Relaxed crystal structures

Zr3NiAs2 (Pnma), relaxed in r2SCAN:
{"group": "Pnma", "cell": {"a": 10.796, "b": 3.777, "c": 10.573}, "sites": [["Zr", "4c", 0.0502, 0.25, 0.1198], ["Zr", "4c", 0.2156, 0.25, 0.788], ["Zr", "4c", 0.3796, 0.25, 0.0623], ["Ni", "4c", 0.1272, 0.25, 0.3763], ["As", "4c", 0.3093, 0.25, 0.4977], ["As", "4c", 0.4784, 0.25, 0.8097]]}

NiIr3Si2 (P-4m2), relaxed in r2SCAN:
{"group": "P-4m2", "cell": {"a": 3.913, "c": 5.553}, "sites": [["Ni", "1a", 0, 0, 0], ["Ir", "1b", 0.5, 0.5, 0], ["Ir", "1c", 0.5, 0.5, 0.5], ["Ir", "1d", 0, 0, 0.5], ["Si", "2g", 0, 0.5, 0.248]]}

Mg2NiZn3 (R-3m), relaxed in r2SCAN:
{"group": "R-3m", "cell": {"a": 5.029, "c": 12.268}, "sites": [["Mg", "6c", 0, 0, 0.3714], ["Ni", "3a", 0, 0, 0], ["Zn", "9d", 0.5, 0, 0.5]]}

Zr2V3Ni (P63/mmc), relaxed in r2SCAN:
{"group": "P6_3/mmc", "cell": {"a": 5.07, "c": 8.585}, "sites": [["Zr", "4f", "1/3", "2/3", 0.058], ["V", "6h", 0.8304, 0.6608, 0.25], ["Ni", "2a", 0, 0, 0]]}
